Relaxed structures from a DFT study of SiH3F adsorbed on Si/Ti-terminated C54-TiSi2(131) (axes a < b < c)

They can include metastable forms and reference structures, such as a clean host or a free molecule. Learned potentials proposed many of the starting structures, and made any amorphous part.

A slab (FH3Si49Ti24), relaxed in rev-vdW-DF2 with the first 36 atoms held:
77
Lattice="11.2998 0 0 -0.3276 9.7828 0 0 0 25" pbc="T T F"
Ti 2.534 0.134 6.02
Si -0.004 1.211 6
Si 8.731 2.317 6.04
Ti 6.192 3.394 6.02
Si 3.653 4.472 6
Si 1.088 5.578 6.04
Ti 9.849 6.655 6.02
Si 7.311 7.733 6
Si 4.746 8.839 6.04
Si 6.667 0.95 6.575
Si 4.103 2.057 6.615
Ti 1.564 3.134 6.596
Si 10.325 4.211 6.575
Si 7.76 5.317 6.615
Ti 5.221 6.395 6.596
Si 2.682 7.472 6.575
Si 0.117 8.578 6.615
Ti 8.879 9.656 6.596
Si 4.083 0.167 8.302
Si 1.518 1.274 8.342
Ti 10.279 2.351 8.322
Si 7.74 3.428 8.302
Si 5.175 4.535 8.342
Ti 2.636 5.612 8.322
Si 0.098 6.689 8.302
Si 8.832 7.796 8.342
Ti 6.294 8.873 8.322
Si 8.189 1.013 8.918
Ti 5.651 2.09 8.898
Si 3.112 3.168 8.878
Si 0.547 4.274 8.918
Ti 9.308 5.351 8.898
Si 6.769 6.428 8.878
Si 4.204 7.535 8.918
Ti 1.666 8.612 8.898
Si 10.427 9.69 8.878
Si 0.524 2.389 10.618
Si 4.174 5.654 10.649
Si 7.833 8.915 10.618
Si 5.612 0.249 10.676
Ti 3.049 1.321 10.672
Si 9.258 3.513 10.679
Ti 6.71 4.588 10.669
Si 1.61 6.78 10.694
Ti 10.351 7.851 10.655
Ti 9.733 1.041 11.203
Si 7.228 2.146 11.183
Si 10.874 5.41 11.185
Ti 5.76 7.56 11.18
Si 3.241 8.664 11.181
Si 4.623 3.244 11.268
Ti 2.086 4.295 11.264
Si 8.267 6.523 11.271
Si 0.62 9.782 11.253
Ti 7.149 0.285 12.888
Si 4.679 1.282 12.948
Ti 10.788 3.518 12.881
Si 8.338 4.541 12.881
Si 0.632 7.841 12.897
Si 1.973 2.428 12.965
Si 5.665 5.755 12.974
Ti 3.125 6.829 12.984
Si 9.296 8.994 12.962
Si 3.735 4.235 13.413
Si 0.954 5.446 13.448
Si 4.834 8.632 13.441
Si 11.251 1.037 13.485
Si 8.754 2.106 13.533
Ti 6.216 3.263 13.453
Ti 9.837 6.533 13.459
Si 7.292 7.575 13.476
Ti 2.231 9.743 13.461
H 3.205 6.412 14.768
H 2.504 9.512 15.307
Si 2.861 7.921 15.355
F 1.545 7.47 16.214
H 3.957 8.027 16.359

A slab (FH3Si49Ti24), relaxed in rev-vdW-DF2 with the first 36 atoms held:
77
Lattice="11.2998 0 0 -0.3276 9.7828 0 0 0 25" pbc="T T F"
Ti 2.534 0.134 6.02
Si -0.004 1.211 6
Si 8.731 2.317 6.04
Ti 6.192 3.394 6.02
Si 3.653 4.472 6
Si 1.088 5.578 6.04
Ti 9.849 6.655 6.02
Si 7.311 7.733 6
Si 4.746 8.839 6.04
Si 6.667 0.95 6.575
Si 4.103 2.057 6.615
Ti 1.564 3.134 6.596
Si 10.325 4.211 6.575
Si 7.76 5.317 6.615
Ti 5.221 6.395 6.596
Si 2.682 7.472 6.575
Si 0.117 8.578 6.615
Ti 8.879 9.656 6.596
Si 4.083 0.167 8.302
Si 1.518 1.274 8.342
Ti 10.279 2.351 8.322
Si 7.74 3.428 8.302
Si 5.175 4.535 8.342
Ti 2.636 5.612 8.322
Si 0.098 6.689 8.302
Si 8.832 7.796 8.342
Ti 6.294 8.873 8.322
Si 8.189 1.013 8.918
Ti 5.651 2.09 8.898
Si 3.112 3.168 8.878
Si 0.547 4.274 8.918
Ti 9.308 5.351 8.898
Si 6.769 6.428 8.878
Si 4.204 7.535 8.918
Ti 1.666 8.612 8.898
Si 10.427 9.69 8.878
Si 0.526 2.392 10.62
Si 4.175 5.652 10.648
Si 7.833 8.915 10.619
Si 5.611 0.247 10.675
Ti 3.048 1.32 10.671
Si 9.257 3.514 10.677
Ti 6.715 4.584 10.662
Si 1.61 6.785 10.703
Ti 10.354 7.86 10.665
Ti 9.733 1.042 11.193
Si 7.232 2.141 11.176
Si 10.875 5.412 11.174
Ti 5.764 7.555 11.172
Si 3.238 8.665 11.197
Si 0.956 0.004 11.264
Si 4.628 3.238 11.257
Ti 2.087 4.3 11.281
Si 8.267 6.522 11.262
Ti 7.141 0.276 12.883
Si 4.686 1.249 12.9
Ti 10.783 3.525 12.88
Si 8.333 4.539 12.888
Si 0.627 7.863 12.92
Si 1.956 2.419 12.968
Si 5.674 5.745 12.964
Ti 3.135 6.803 12.973
Si 9.299 9.008 12.973
Ti 6.213 3.25 13.439
Si 3.757 4.207 13.41
Si 0.929 5.472 13.428
Ti 9.827 6.542 13.441
Si 11.207 1.063 13.493
Si 8.745 2.103 13.522
Si 7.297 7.568 13.466
Si 4.865 8.572 13.464
Ti 2.237 9.756 13.542
H 3.219 6.183 14.704
Si 2.766 7.664 15.391
F 2.346 9.457 15.51
H 1.508 7.228 16.081
H 3.86 7.745 16.402

A slab (FH3Si49Ti24), relaxed in rev-vdW-DF2 with the first 36 atoms held:
77
Lattice="11.2998 0 0 -0.3276 9.7828 0 0 0 25" pbc="T T F"
Ti 2.534 0.134 6.02
Si -0.004 1.211 6
Si 8.731 2.317 6.04
Ti 6.192 3.394 6.02
Si 3.653 4.472 6
Si 1.088 5.578 6.04
Ti 9.849 6.655 6.02
Si 7.311 7.733 6
Si 4.746 8.839 6.04
Si 6.667 0.95 6.575
Si 4.103 2.057 6.615
Ti 1.564 3.134 6.596
Si 10.325 4.211 6.575
Si 7.76 5.317 6.615
Ti 5.221 6.395 6.596
Si 2.682 7.472 6.575
Si 0.117 8.578 6.615
Ti 8.879 9.656 6.596
Si 4.083 0.167 8.302
Si 1.518 1.274 8.342
Ti 10.279 2.351 8.322
Si 7.74 3.428 8.302
Si 5.175 4.535 8.342
Ti 2.636 5.612 8.322
Si 0.098 6.689 8.302
Si 8.832 7.796 8.342
Ti 6.294 8.873 8.322
Si 8.189 1.013 8.918
Ti 5.651 2.09 8.898
Si 3.112 3.168 8.878
Si 0.547 4.274 8.918
Ti 9.308 5.351 8.898
Si 6.769 6.428 8.878
Si 4.204 7.535 8.918
Ti 1.666 8.612 8.898
Si 10.427 9.69 8.878
Si 0.527 2.389 10.621
Si 4.175 5.652 10.643
Si 7.832 8.918 10.62
Si 5.611 0.248 10.675
Ti 3.051 1.321 10.67
Si 9.256 3.513 10.678
Ti 6.711 4.589 10.668
Si 1.609 6.786 10.703
Ti 10.35 7.857 10.664
Ti 9.735 1.043 11.197
Si 7.228 2.146 11.181
Si 10.873 5.412 11.177
Ti 5.761 7.56 11.174
Si 3.242 8.659 11.18
Si 4.623 3.247 11.267
Ti 2.086 4.3 11.275
Si 8.263 6.526 11.269
Si 0.628 9.78 11.258
Ti 7.142 0.285 12.888
Si 4.686 1.283 12.922
Ti 10.784 3.522 12.88
Si 8.334 4.542 12.877
Si 0.624 7.862 12.94
Si 1.971 2.424 12.973
Si 5.662 5.762 12.976
Ti 3.125 6.825 12.977
Si 9.288 9.007 12.97
Si 3.744 4.23 13.411
Si 0.936 5.462 13.425
Ti 9.826 6.541 13.449
Si 4.827 8.62 13.446
Si 11.239 1.046 13.495
Si 8.755 2.1 13.53
Ti 6.216 3.263 13.452
Si 7.287 7.578 13.477
Ti 2.246 9.747 13.46
H 3.032 6.385 14.757
Si 2.538 7.857 15.335
H 2.241 9.461 15.316
H 1.31 7.401 16.06
F 3.69 7.965 16.477

A slab (FH3Si49Ti24), relaxed in rev-vdW-DF2 with the first 36 atoms held:
77
Lattice="11.2998 0 0 -0.3276 9.7828 0 0 0 25" pbc="T T F"
Ti 2.534 0.134 6.02
Si -0.004 1.211 6
Si 8.731 2.317 6.04
Ti 6.192 3.394 6.02
Si 3.653 4.472 6
Si 1.088 5.578 6.04
Ti 9.849 6.655 6.02
Si 7.311 7.733 6
Si 4.746 8.839 6.04
Si 6.667 0.95 6.575
Si 4.103 2.057 6.615
Ti 1.564 3.134 6.596
Si 10.325 4.211 6.575
Si 7.76 5.317 6.615
Ti 5.221 6.395 6.596
Si 2.682 7.472 6.575
Si 0.117 8.578 6.615
Ti 8.879 9.656 6.596
Si 4.083 0.167 8.302
Si 1.518 1.274 8.342
Ti 10.279 2.351 8.322
Si 7.74 3.428 8.302
Si 5.175 4.535 8.342
Ti 2.636 5.612 8.322
Si 0.098 6.689 8.302
Si 8.832 7.796 8.342
Ti 6.294 8.873 8.322
Si 8.189 1.013 8.918
Ti 5.651 2.09 8.898
Si 3.112 3.168 8.878
Si 0.547 4.274 8.918
Ti 9.308 5.351 8.898
Si 6.769 6.428 8.878
Si 4.204 7.535 8.918
Ti 1.666 8.612 8.898
Si 10.427 9.69 8.878
Si 5.609 0.205 10.622
Ti 3.034 1.322 10.614
Si 0.515 2.389 10.627
Si 4.161 5.665 10.613
Si 9.245 3.509 10.692
Ti 6.7 4.586 10.671
Si 1.598 6.787 10.698
Ti 10.366 7.853 10.687
Si 7.834 8.909 10.662
Ti 9.743 1.032 11.2
Si 7.2 2.132 11.185
Ti 2.082 4.312 11.203
Si 10.877 5.404 11.185
Ti 5.759 7.535 11.211
Si 3.22 8.666 11.21
Si 0.968 0.001 11.308
Si 4.585 3.291 11.255
Si 8.271 6.508 11.277
Si 4.645 1.283 12.621
Si 1.969 2.459 12.941
Ti 10.785 3.542 12.899
Ti 3.141 6.779 12.893
Ti 7.065 0.297 13.015
Si 8.29 4.552 12.956
Si 5.601 5.694 12.986
Si 0.709 7.855 12.964
Si 9.336 9.004 13.008
Si 8.745 2.137 13.428
Ti 9.867 6.526 13.447
Si 7.346 7.505 13.443
Si 11.257 1.063 13.516
Ti 6.149 3.183 13.529
Si 3.587 4.271 13.488
Si 1.088 5.385 13.528
Si 4.796 8.493 13.509
Ti 2.659 0.055 13.582
H 7.292 0.5 14.824
Si 5.646 0.786 15.108
F 3.794 0.662 15.253
H 5.679 2.384 15.297
H 5.793 0.36 16.529

A slab (FH3Si49Ti24), relaxed in rev-vdW-DF2 with the first 36 atoms held:
77
Lattice="11.2998 0 0 -0.3276 9.7828 0 0 0 25" pbc="T T F"
Ti 2.534 0.134 6.02
Si -0.004 1.211 6
Si 8.731 2.317 6.04
Ti 6.192 3.394 6.02
Si 3.653 4.472 6
Si 1.088 5.578 6.04
Ti 9.849 6.655 6.02
Si 7.311 7.733 6
Si 4.746 8.839 6.04
Si 6.667 0.95 6.575
Si 4.103 2.057 6.615
Ti 1.564 3.134 6.596
Si 10.325 4.211 6.575
Si 7.76 5.317 6.615
Ti 5.221 6.395 6.596
Si 2.682 7.472 6.575
Si 0.117 8.578 6.615
Ti 8.879 9.656 6.596
Si 4.083 0.167 8.302
Si 1.518 1.274 8.342
Ti 10.279 2.351 8.322
Si 7.74 3.428 8.302
Si 5.175 4.535 8.342
Ti 2.636 5.612 8.322
Si 0.098 6.689 8.302
Si 8.832 7.796 8.342
Ti 6.294 8.873 8.322
Si 8.189 1.013 8.918
Ti 5.651 2.09 8.898
Si 3.112 3.168 8.878
Si 0.547 4.274 8.918
Ti 9.308 5.351 8.898
Si 6.769 6.428 8.878
Si 4.204 7.535 8.918
Ti 1.666 8.612 8.898
Si 10.427 9.69 8.878
Si 0.507 2.388 10.616
Si 4.175 5.637 10.626
Si 1.638 6.725 10.611
Ti 10.362 7.838 10.632
Si 7.821 8.915 10.6
Si 5.589 0.264 10.694
Ti 3.044 1.321 10.681
Si 9.245 3.537 10.713
Ti 6.701 4.602 10.701
Ti 9.727 1.056 11.221
Si 7.216 2.153 11.174
Ti 2.087 4.272 11.229
Si 10.87 5.41 11.235
Ti 5.748 7.559 11.196
Si 3.254 8.649 11.163
Si 0.943 0.013 11.298
Si 4.601 3.251 11.276
Si 8.281 6.528 11.314
Si 0.729 7.729 12.645
Si 9.179 8.956 12.84
Ti 7.098 0.292 12.897
Si 4.648 1.282 12.933
Ti 10.794 3.53 12.911
Ti 3.137 6.767 12.881
Si 1.94 2.395 12.998
Si 8.351 4.633 13.027
Si 5.62 5.745 12.989
Ti 6.194 3.28 13.437
Si 11.101 1.044 13.547
Si 8.655 2.189 13.477
Si 3.617 4.261 13.482
Si 7.213 7.582 13.54
Si 4.743 8.607 13.476
Ti 2.192 9.671 13.55
Si 1.134 5.31 13.566
Ti 9.936 6.638 13.597
H 1.633 8.395 14.906
H 2.022 0.711 15.148
Si 0.366 9.331 15.228
F 10.622 7.831 15.258
H 0.135 9.604 16.667
